Relaxed structures: P63/mcm Hf5Ge3(10-10) on P-6m2 WC(10-11)

2 cells of Hf5Ge3(10-10) on 8 of WC(10-11), with [1-210] along [11-2-3]; the film is strained by +2.4% and −1.5% in the plane and −0.5% along its normal. The learned potential PET-MAD placed the film on the substrate, for up to three pairs of terminations. DFT then relaxed up to 6 Å on each side of the interface, with the rest of the substrate held and the rest of the film rigid, and the same atoms of each slab alone.

The interface (56 C, 24 Ge, 40 Hf and 56 W atoms), relaxed in r2SCAN+rVV10:
176
Lattice="-2.9049 7.5774 0 -10.1672 -3.7887 0 0 0 40.32" pbc="T T F"
C -10.17 -0.844 7.447
C -7.265 -0.844 7.447
C -4.36 -0.844 7.447
C -11.622 2.945 7.447
C -8.717 2.945 7.447
C -5.812 2.945 7.447
C -2.908 2.945 7.447
C -4.36 6.734 7.447
W -8.713 -2.392 7.733
W -10.165 1.397 7.733
W -7.26 1.397 7.733
W -4.355 1.397 7.733
W -1.45 1.397 7.733
W -8.713 5.185 7.733
W -5.808 5.185 7.733
W -2.903 5.185 7.733
C -10.168 -2.931 9.289
C -11.62 0.858 9.289
C -8.715 0.858 9.289
C -5.81 0.858 9.289
C -2.905 0.858 9.289
C -10.168 4.646 9.289
C -7.263 4.646 9.289
C -4.358 4.646 9.289
W -10.168 -0.765 9.582
W -7.263 -0.765 9.582
W -4.358 -0.765 9.582
W -11.62 3.023 9.582
W -8.716 3.023 9.582
W -5.81 3.023 9.582
W -2.906 3.023 9.582
W -4.358 6.812 9.582
C -8.716 -1.276 11.185
C -5.811 -1.276 11.185
C -10.169 2.512 11.185
C -7.264 2.513 11.185
C -4.359 2.512 11.185
C -1.454 2.512 11.185
C -5.811 6.301 11.185
C -2.906 6.301 11.185
W -10.167 -2.887 11.489
W -11.62 0.901 11.489
W -8.715 0.901 11.489
W -5.81 0.901 11.489
W -2.905 0.901 11.489
W -10.167 4.69 11.489
W -7.262 4.69 11.489
W -4.357 4.69 11.489
C -10.167 0.393 13.068
C -7.262 0.393 13.068
C -4.357 0.393 13.068
C -1.452 0.393 13.068
C -11.62 4.182 13.068
C -8.715 4.182 13.068
C -5.81 4.182 13.068
C -2.905 4.182 13.068
W -8.715 -1.223 13.381
W -5.81 -1.223 13.381
W -10.167 2.566 13.381
W -7.262 2.566 13.381
W -4.357 2.566 13.381
W -1.452 2.566 13.381
W -5.81 6.355 13.381
W -2.905 6.355 13.381
C -7.268 -1.731 14.936
C -8.72 2.06 14.944
C -5.803 2.057 14.947
C -7.258 5.844 14.944
C -10.173 -1.723 14.974
C -11.627 2.063 14.954
C -2.901 2.059 14.969
C -4.349 5.852 14.967
W -7.269 0.448 15.242
W -4.347 0.441 15.249
W -8.719 4.234 15.238
W -10.172 0.449 15.263
W -1.449 0.452 15.276
W -11.635 4.241 15.255
W -5.8 4.234 15.254
W -2.904 4.233 15.268
C -5.808 -0.071 16.763
C -2.887 -0.078 16.824
C -8.726 -0.047 16.835
C -10.173 3.733 16.776
C -7.255 3.719 16.8
C -4.35 3.723 16.839
C -1.457 3.733 16.841
C -2.915 7.539 16.882
W -7.284 -1.666 17.12
W -8.711 2.12 17.133
W -5.797 2.105 17.134
W -7.267 5.863 17.13
W -10.169 -1.649 17.21
W -11.636 2.136 17.154
W -2.905 2.094 17.189
W -4.345 5.898 17.184
C -7.201 1.602 18.727
C -8.774 5.38 18.743
C -8.672 -2.111 18.791
C -4.387 1.581 18.751
C -10.189 1.67 18.761
C -5.808 5.316 18.783
C -2.898 5.487 18.827
W -5.829 -0.085 18.852
W -3.013 -0.126 18.941
C -1.458 1.603 18.909
W -7.272 3.749 18.945
W -10.149 3.794 18.883
W -8.723 0.078 18.997
W -4.298 3.765 19.004
W -1.499 3.842 18.965
W -10.103 -3.738 19.072
Hf -5.767 1.811 20.71
Hf -7.336 -1.677 20.769
Hf -10.469 2.356 21.148
Hf -10.525 -0.727 21.194
Hf -2.12 0.699 21.191
Hf -5.621 4.909 21.198
Hf -2.968 5.621 21.191
Ge -4.687 -0.718 21.438
Hf -8.115 3.756 21.59
Ge -8.289 0.852 21.776
Ge -3.396 3.038 21.777
Ge -9.573 -3.132 21.904
Ge -6.117 2.848 23.338
Ge -11.274 0.866 23.363
Ge -9.882 4.718 23.377
Ge -4.711 6.624 23.354
Hf -9.02 -1.016 23.742
Hf -6.502 -0.022 23.661
Hf -4.01 0.992 23.659
Hf -1.435 1.873 23.749
Hf -7.105 5.251 24.221
Hf -8.888 2.329 24.301
Hf -3.826 4.267 24.342
Hf -12.145 3.227 24.363
Ge -10.004 -2.295 26.001
Hf -7.086 -2.344 26.003
Hf -2.003 -0.45 26.003
Ge -4.921 -0.4 26.001
Hf -11.03 0.404 26.002
Ge -8.109 0.355 26.003
Ge -3.026 2.249 26.003
Hf -5.946 2.298 26.002
Hf -8.873 2.347 27.712
Hf -12.148 3.29 27.711
Hf -3.789 4.242 27.712
Hf -7.064 5.184 27.711
Hf -9.059 -0.97 28.29
Hf -6.517 -0.023 28.294
Hf -3.976 0.925 28.29
Hf -1.434 1.871 28.294
Ge -11.213 0.867 28.666
Ge -6.129 2.762 28.666
Ge -9.808 4.769 28.664
Ge -4.724 6.663 28.664
Ge -9.758 -2.916 30.182
Ge -4.675 -1.021 30.182
Ge -8.354 0.977 30.183
Ge -3.271 2.872 30.183
Hf -10.512 2.819 30.56
Hf -7.971 3.768 30.554
Hf -5.428 4.714 30.56
Hf -2.888 5.662 30.554
Hf -7.43 -1.418 31.181
Hf -10.688 -0.523 31.181
Hf -2.346 0.476 31.181
Hf -5.604 1.372 31.181
Hf -9.536 -3.501 32.776
Hf -4.452 -1.607 32.776
Hf -8.585 1.563 32.778
Hf -3.501 3.457 32.778
Ge -11.437 1.436 32.862
Ge -6.353 3.33 32.862
Ge -9.583 4.201 32.858
Ge -4.499 6.095 32.858

The strained slab of P63/mcm Hf5Ge3(10-10) alone (24 Ge and 40 Hf atoms), relaxed in r2SCAN+rVV10:
64
Lattice="-2.9049 7.5774 0 -10.1672 -3.7887 0 0 0 25.6" pbc="T T F"
Hf -7.379 -1.581 6.952
Hf -10.746 -0.409 6.951
Hf -2.295 0.313 6.952
Hf -5.662 1.485 6.951
Ge -9.762 -2.953 7.208
Ge -4.678 -1.058 7.208
Ge -8.362 0.961 7.218
Ge -3.278 2.856 7.218
Hf -10.515 2.794 7.351
Hf -7.973 3.741 7.358
Hf -5.431 4.688 7.352
Hf -2.889 5.635 7.358
Ge -11.227 0.879 9.264
Ge -6.144 2.773 9.264
Ge -9.801 4.707 9.264
Ge -4.718 6.601 9.264
Hf -9.062 -0.996 9.492
Hf -6.52 -0.049 9.5
Hf -3.978 0.898 9.492
Hf -1.436 1.846 9.5
Hf -8.85 2.259 10.069
Hf -12.179 3.328 10.068
Hf -3.766 4.153 10.069
Hf -7.095 5.222 10.068
Ge -10.008 -2.321 11.849
Ge -4.925 -0.426 11.849
Hf -11.034 0.378 11.85
Hf -5.95 2.272 11.85
Hf -7.09 -2.371 11.85
Hf -2.007 -0.476 11.85
Ge -8.113 0.329 11.85
Ge -3.03 2.223 11.85
Hf -8.877 2.321 13.56
Hf -12.152 3.264 13.559
Hf -3.793 4.215 13.56
Hf -7.068 5.158 13.559
Hf -9.063 -0.996 14.138
Hf -6.521 -0.049 14.141
Hf -3.98 0.898 14.138
Hf -1.438 1.845 14.141
Ge -11.217 0.841 14.514
Ge -6.133 2.736 14.514
Ge -9.812 4.743 14.512
Ge -4.728 6.637 14.512
Ge -9.762 -2.942 16.029
Ge -4.679 -1.047 16.029
Ge -8.358 0.951 16.03
Ge -3.275 2.846 16.03
Hf -10.516 2.793 16.407
Hf -7.975 3.741 16.402
Hf -5.432 4.687 16.407
Hf -2.892 5.636 16.402
Hf -7.434 -1.445 17.029
Hf -10.692 -0.549 17.028
Hf -2.35 0.45 17.029
Hf -5.608 1.345 17.028
Hf -9.54 -3.527 18.624
Hf -4.456 -1.633 18.624
Hf -8.589 1.536 18.625
Hf -3.505 3.431 18.625
Ge -11.441 1.41 18.71
Ge -6.357 3.304 18.71
Ge -9.587 4.174 18.706
Ge -4.503 6.069 18.706

The interface (56 C, 24 Ge, 40 Hf and 56 W atoms), relaxed in r2SCAN+rVV10:
176
Lattice="-2.9049 7.5774 0 -10.1672 -3.7887 0 0 0 40.32" pbc="T T F"
C -10.17 -0.844 7.345
C -7.265 -0.844 7.345
C -4.36 -0.844 7.345
C -11.622 2.945 7.345
C -8.717 2.945 7.345
C -5.812 2.945 7.345
C -2.908 2.945 7.345
C -4.36 6.734 7.345
W -8.713 -2.392 7.632
W -10.165 1.397 7.632
W -7.26 1.397 7.632
W -4.355 1.397 7.632
W -1.45 1.397 7.632
W -8.713 5.185 7.632
W -5.808 5.185 7.632
W -2.903 5.185 7.632
C -10.168 -2.931 9.188
C -11.62 0.858 9.188
C -8.715 0.858 9.188
C -5.81 0.858 9.188
C -2.905 0.858 9.188
C -10.168 4.646 9.188
C -7.263 4.646 9.188
C -4.358 4.646 9.188
W -10.168 -0.765 9.48
W -7.263 -0.765 9.48
W -4.358 -0.765 9.48
W -11.62 3.023 9.48
W -8.716 3.023 9.48
W -5.81 3.023 9.48
W -2.906 3.023 9.48
W -4.358 6.812 9.48
C -8.716 -1.276 11.083
C -5.811 -1.276 11.083
C -10.169 2.512 11.083
C -7.264 2.513 11.083
C -4.359 2.512 11.083
C -1.454 2.512 11.083
C -5.811 6.301 11.083
C -2.906 6.301 11.083
W -10.167 -2.887 11.387
W -11.62 0.901 11.387
W -8.715 0.901 11.387
W -5.81 0.901 11.387
W -2.905 0.901 11.387
W -10.167 4.69 11.387
W -7.262 4.69 11.387
W -4.357 4.69 11.387
C -10.167 0.393 12.966
C -7.262 0.393 12.966
C -4.357 0.393 12.966
C -1.452 0.393 12.966
C -11.62 4.182 12.966
C -8.715 4.182 12.966
C -5.81 4.182 12.966
C -2.905 4.182 12.966
W -8.715 -1.223 13.28
W -5.81 -1.223 13.28
W -10.167 2.566 13.28
W -7.262 2.566 13.28
W -4.357 2.566 13.28
W -1.452 2.566 13.28
W -5.81 6.355 13.28
W -2.905 6.355 13.28
C -2.906 2.066 14.849
C -7.263 5.85 14.847
C -4.356 5.849 14.847
C -10.164 -1.728 14.857
C -7.26 -1.731 14.851
C -11.618 2.06 14.852
C -8.718 2.062 14.863
C -5.814 2.065 14.855
W -4.361 0.452 15.145
W -1.451 0.453 15.146
W -10.167 0.441 15.161
W -7.268 0.449 15.151
W -11.617 4.237 15.155
W -8.715 4.233 15.164
W -5.812 4.236 15.161
W -2.904 4.235 15.159
C -8.713 -0.06 16.724
C -5.824 -0.055 16.688
C -2.899 -0.046 16.672
C -10.157 3.737 16.731
C -1.444 3.727 16.75
C -2.902 7.525 16.713
C -7.263 3.739 16.766
C -4.367 3.739 16.757
W -11.613 2.109 17.041
W -7.257 5.898 17.037
W -4.361 5.904 17.031
W -10.166 -1.686 17.064
W -7.253 -1.679 17.055
W -8.723 2.106 17.079
W -5.834 2.131 17.062
W -2.908 2.132 17.052
C -2.913 5.392 18.49
C -10.216 1.614 18.626
C -4.393 1.647 18.555
C -1.46 1.61 18.641
C -5.78 5.437 18.641
C -8.669 -2.184 18.667
C -5.757 -2.136 18.671
C -7.288 1.582 18.688
W -5.803 0.004 18.814
W -2.994 0.021 18.773
W -8.747 -0.021 18.876
W -13.002 3.76 18.87
W -10.092 3.786 18.886
W -1.499 3.783 18.941
W -7.207 3.802 18.958
W -4.362 3.814 18.97
Ge -3.134 5.565 20.58
Ge -4.466 1.428 20.718
Hf -1.317 1.114 20.881
Hf -5.647 6.022 20.897
Hf -8.37 -2.315 20.985
Hf -5.551 -1.643 21.038
Ge -10.189 -0.305 21.035
Ge -8.621 3.261 21.011
Hf -7.443 0.862 21.237
Hf -10.913 2.157 21.517
Hf -6.06 3.472 22.048
Hf -2.857 3.345 22.064
Ge -7.169 -1.002 23.346
Hf -4.995 0.873 23.435
Ge -11.967 3.942 23.385
Ge -6.886 5.755 23.434
Hf -10.076 -0.963 23.529
Ge -2.126 0.928 23.477
Hf -9.063 3.88 23.535
Hf -3.938 5.843 23.459
Hf -7.95 1.014 25.092
Hf -11.232 1.905 25.087
Hf -2.902 2.89 25.194
Hf -6.146 3.813 25.21
Hf -8.139 -2.328 25.737
Hf -5.598 -1.382 25.736
Hf -3.056 -0.434 25.737
Hf -0.514 0.513 25.736
Ge -10.297 -0.488 26.103
Ge -5.213 1.407 26.103
Ge -8.887 3.409 26.103
Ge -3.803 5.303 26.103
Ge -7.436 -0.379 27.622
Ge -2.352 1.516 27.622
Ge -11.748 3.302 27.623
Ge -6.665 5.197 27.623
Hf -9.592 1.461 27.991
Hf -7.051 2.409 27.989
Hf -4.508 3.355 27.991
Hf -1.967 4.303 27.989
Hf -9.775 -1.868 28.575
Hf -4.692 0.027 28.575
Hf -9.407 4.792 28.577
Hf -4.324 6.686 28.577
Ge -10.53 0.102 30.29
Hf -7.625 0.074 30.272
Ge -5.447 1.996 30.29
Hf -2.541 1.968 30.272
Ge -8.654 2.818 30.289
Hf -11.564 2.852 30.274
Hf -6.481 4.746 30.274
Ge -3.57 4.713 30.289
Hf -9.79 -1.854 32.043
Hf -4.706 0.04 32.043
Hf -9.408 4.767 32.048
Hf -4.324 6.661 32.048
Hf -9.598 1.463 32.566
Hf -7.054 2.403 32.564
Hf -4.514 3.357 32.566
Hf -1.97 4.298 32.564
Ge -7.451 -0.378 32.974
Ge -2.367 1.516 32.974
Ge -11.744 3.291 32.98
Ge -6.66 5.185 32.98

The strained slab of P63/mcm Hf5Ge3(10-10) alone (24 Ge and 40 Hf atoms), relaxed in r2SCAN+rVV10:
64
Lattice="-2.9049 7.5774 0 -10.1672 -3.7887 0 0 0 25.6" pbc="T T F"
Ge -10.271 -0.642 6.703
Ge -5.188 1.252 6.703
Ge -8.884 3.302 6.706
Ge -3.801 5.196 6.706
Hf -8.126 -2.459 7.116
Hf -5.584 -1.511 7.124
Hf -3.042 -0.564 7.117
Hf -0.501 0.384 7.124
Hf -7.955 0.896 7.656
Hf -11.2 1.76 7.666
Hf -2.871 2.791 7.657
Hf -6.115 3.654 7.668
Hf -10.082 -1.115 9.401
Ge -7.194 -1.093 9.38
Hf -4.999 0.78 9.401
Ge -2.11 0.801 9.38
Ge -11.965 3.757 9.381
Hf -9.077 3.778 9.402
Ge -6.881 5.651 9.381
Hf -3.993 5.672 9.402
Hf -7.95 0.881 11.095
Hf -11.21 1.784 11.098
Hf -2.866 2.776 11.095
Hf -6.126 3.679 11.098
Hf -8.127 -2.456 11.676
Hf -5.585 -1.51 11.675
Hf -3.043 -0.562 11.676
Hf -0.502 0.385 11.675
Ge -10.285 -0.616 12.042
Ge -5.201 1.278 12.042
Ge -8.874 3.281 12.042
Ge -3.791 5.175 12.042
Ge -7.423 -0.507 13.562
Ge -2.34 1.388 13.562
Ge -11.736 3.174 13.563
Ge -6.652 5.068 13.563
Hf -9.58 1.333 13.931
Hf -7.039 2.281 13.929
Hf -4.496 3.227 13.931
Hf -1.955 4.175 13.929
Hf -9.763 -1.996 14.515
Hf -4.68 -0.101 14.515
Hf -9.395 4.664 14.517
Hf -4.311 6.558 14.517
Hf -7.612 -0.054 16.212
Ge -10.518 -0.026 16.229
Hf -2.529 1.84 16.212
Ge -5.435 1.868 16.229
Hf -11.552 2.724 16.214
Ge -8.641 2.69 16.229
Hf -6.468 4.618 16.214
Ge -3.558 4.585 16.229
Hf -9.778 -1.982 17.983
Hf -4.694 -0.088 17.983
Hf -9.395 4.639 17.987
Hf -4.312 6.533 17.987
Hf -9.585 1.335 18.506
Hf -7.041 2.275 18.503
Hf -4.502 3.229 18.506
Hf -1.958 4.169 18.503
Ge -7.439 -0.506 18.913
Ge -2.355 1.388 18.913
Ge -11.731 3.162 18.919
Ge -6.648 5.057 18.919

The interface (56 C, 24 Ge, 40 Hf and 56 W atoms), relaxed in r2SCAN+rVV10:
176
Lattice="-2.9049 7.5774 0 -10.1672 -3.7887 0 0 0 38.4" pbc="T T F"
C -10.17 -0.844 6.527
C -7.265 -0.844 6.527
C -4.36 -0.844 6.527
C -11.622 2.945 6.527
C -8.717 2.945 6.527
C -5.812 2.945 6.527
C -2.908 2.945 6.527
C -4.36 6.734 6.527
W -8.713 -2.392 6.813
W -10.165 1.397 6.813
W -7.26 1.397 6.813
W -4.355 1.397 6.813
W -1.45 1.397 6.813
W -8.713 5.185 6.813
W -5.808 5.185 6.813
W -2.903 5.185 6.813
C -10.168 -2.931 8.37
C -11.62 0.858 8.37
C -8.715 0.858 8.37
C -5.81 0.858 8.37
C -2.905 0.858 8.37
C -10.168 4.646 8.37
C -7.263 4.646 8.37
C -4.358 4.646 8.37
W -10.168 -0.765 8.662
W -7.263 -0.765 8.662
W -4.358 -0.765 8.662
W -11.62 3.023 8.662
W -8.716 3.023 8.662
W -5.81 3.023 8.662
W -2.906 3.023 8.662
W -4.358 6.812 8.662
C -8.716 -1.276 10.265
C -5.811 -1.276 10.265
C -10.169 2.512 10.265
C -7.264 2.513 10.265
C -4.359 2.512 10.265
C -1.454 2.512 10.265
C -5.811 6.301 10.265
C -2.906 6.301 10.265
W -10.167 -2.887 10.569
W -11.62 0.901 10.569
W -8.715 0.901 10.569
W -5.81 0.901 10.569
W -2.905 0.901 10.569
W -10.167 4.69 10.569
W -7.262 4.69 10.569
W -4.357 4.69 10.569
C -10.167 0.393 12.148
C -7.262 0.393 12.148
C -4.357 0.393 12.148
C -1.452 0.393 12.148
C -11.62 4.182 12.148
C -8.715 4.182 12.148
C -5.81 4.182 12.148
C -2.905 4.182 12.148
W -8.715 -1.223 12.462
W -5.81 -1.223 12.462
W -10.167 2.566 12.462
W -7.262 2.566 12.462
W -4.357 2.566 12.462
W -1.452 2.566 12.462
W -5.81 6.355 12.462
W -2.905 6.355 12.462
C -10.167 -1.735 14.046
C -7.265 -1.723 14.03
C -11.62 2.058 14.033
C -8.718 2.061 14.026
C -5.81 2.064 14.034
C -2.9 2.053 14.037
C -4.352 5.849 14.037
C -7.264 5.856 14.036
W -10.167 0.438 14.337
W -1.448 0.444 14.346
W -7.267 0.453 14.332
W -4.356 0.451 14.341
W -11.624 4.234 14.338
W -8.717 4.244 14.331
W -5.811 4.245 14.33
W -2.901 4.229 14.336
C -8.726 -0.051 15.91
C -2.901 -0.068 15.915
C -5.818 -0.035 15.91
C -10.17 3.746 15.886
C -4.361 3.737 15.875
C -1.435 3.699 15.909
C -7.264 3.757 15.905
C -2.904 7.513 15.944
W -7.266 -1.654 16.226
W -11.619 2.103 16.221
W -8.726 2.133 16.214
W -5.819 2.148 16.226
W -2.892 2.084 16.238
W -7.281 5.912 16.237
W -4.35 5.897 16.234
W -10.159 -1.701 16.272
C -2.858 5.422 17.728
C -8.652 -2.183 17.831
C -5.861 -2.114 17.829
C -10.184 1.623 17.824
C -4.366 1.642 17.753
C -7.29 1.662 17.77
C -5.81 5.383 17.836
C -1.466 1.529 17.86
W -8.707 0.046 18.035
W -5.817 0.042 18.037
W -10.167 3.802 18.008
W -4.275 3.786 18.014
W -11.585 -0.061 18.062
W -2.978 -0.065 18.083
W -7.356 3.842 18.061
W -12.991 3.729 18.157
Hf -7.173 -1.607 19.788
Ge -4.534 1.449 19.915
Ge -7.781 1.899 19.869
Hf -10.83 2.001 20.031
Ge -9.911 -0.751 20.137
Hf -5.689 4.764 20.064
Hf -1.718 1.211 20.159
Ge -2.856 3.967 20.205
Hf -8.634 3.888 21.603
Hf -3.993 -0.682 21.737
Hf -9.131 -2.749 21.795
Hf -3.582 5.984 21.83
Hf -8.82 0.665 22.197
Hf -6.276 1.568 22.179
Hf -11.402 -0.255 22.382
Hf -3.797 2.586 22.356
Ge -6.69 -1.209 22.579
Ge -10.972 2.491 22.729
Ge -5.967 4.377 22.738
Ge -1.678 0.761 22.789
Ge -9.539 -1.257 24.207
Ge -4.49 0.62 24.215
Ge -8.144 2.619 24.164
Ge -3.092 4.53 24.232
Hf -12.855 3.527 24.602
Hf -10.303 4.462 24.575
Hf -7.789 5.417 24.582
Hf -5.247 6.356 24.608
Hf -7.224 0.206 25.163
Hf -10.5 1.148 25.164
Hf -2.141 2.1 25.163
Hf -5.417 3.042 25.164
Ge -6.462 -1.786 26.874
Hf -9.382 -1.737 26.873
Ge -1.378 0.108 26.874
Hf -4.299 0.157 26.873
Ge -11.261 3.142 26.873
Hf -8.344 3.092 26.874
Ge -6.178 5.036 26.873
Hf -3.26 4.986 26.874
Hf -7.213 0.176 28.612
Hf -10.518 1.177 28.608
Hf -2.13 2.07 28.612
Hf -5.434 3.071 28.608
Hf -12.859 3.519 29.226
Hf -10.317 4.468 29.226
Hf -7.775 5.413 29.226
Hf -5.233 6.362 29.226
Ge -9.58 -1.239 29.464
Ge -4.496 0.656 29.464
Ge -8.152 2.591 29.465
Ge -3.068 4.485 29.465
Ge -6.702 -1.181 31.323
Ge -1.619 0.714 31.323
Ge -11.019 2.539 31.32
Ge -5.936 4.433 31.32
Hf -11.406 -0.266 31.401
Hf -8.863 0.675 31.413
Hf -6.323 1.628 31.401
Hf -3.78 2.569 31.413
Hf -9.109 -2.494 31.834
Hf -4.025 -0.6 31.834
Hf -8.617 3.857 31.835
Hf -3.534 5.751 31.835

The strained slab of P63/mcm Hf5Ge3(10-10) alone (24 Ge and 40 Hf atoms), relaxed in r2SCAN+rVV10:
64
Lattice="-2.9049 7.5774 0 -10.1672 -3.7887 0 0 0 25.6" pbc="T T F"
Ge -9.776 -0.615 6.874
Ge -4.693 1.279 6.874
Ge -7.901 2.069 6.875
Ge -2.817 3.964 6.875
Hf -6.885 -0.58 7.012
Hf -1.802 1.315 7.012
Hf -10.792 2.034 7.012
Hf -5.708 3.927 7.012
Hf -9.017 -2.603 8.578
Hf -3.933 -0.708 8.578
Hf -8.66 4.057 8.578
Hf -3.576 5.951 8.578
Hf -11.38 -0.22 9.189
Hf -8.838 0.727 9.186
Hf -6.297 1.674 9.189
Hf -3.755 2.621 9.186
Ge -6.681 -1.117 9.593
Ge -1.597 0.778 9.593
Ge -10.996 2.57 9.594
Ge -5.912 4.465 9.594
Ge -9.539 -1.226 11.077
Ge -4.456 0.668 11.077
Ge -8.137 2.68 11.078
Ge -3.054 4.575 11.078
Hf -12.833 3.569 11.466
Hf -10.291 4.516 11.468
Hf -7.749 5.463 11.466
Hf -5.207 6.41 11.468
Hf -7.2 0.256 12.039
Hf -10.476 1.198 12.04
Hf -2.117 2.15 12.039
Hf -5.393 3.092 12.04
Hf -9.358 -1.687 13.75
Hf -4.275 0.207 13.75
Ge -11.237 3.191 13.749
Ge -6.154 5.086 13.749
Ge -6.438 -1.736 13.75
Ge -1.354 0.158 13.75
Hf -8.32 3.141 13.75
Hf -3.236 5.036 13.75
Hf -7.189 0.225 15.489
Hf -10.494 1.227 15.484
Hf -2.106 2.12 15.489
Hf -5.41 3.121 15.484
Hf -12.835 3.569 16.102
Hf -10.293 4.517 16.102
Hf -7.751 5.463 16.102
Hf -5.209 6.412 16.102
Ge -9.556 -1.189 16.34
Ge -4.472 0.705 16.34
Ge -8.128 2.641 16.341
Ge -3.044 4.535 16.341
Ge -6.678 -1.131 18.2
Ge -1.595 0.763 18.2
Ge -10.996 2.588 18.197
Ge -5.912 4.483 18.197
Hf -11.383 -0.217 18.278
Hf -8.839 0.725 18.289
Hf -6.299 1.677 18.278
Hf -3.756 2.619 18.289
Hf -9.085 -2.444 18.711
Hf -4.001 -0.55 18.711
Hf -8.593 3.906 18.711
Hf -3.51 5.801 18.711
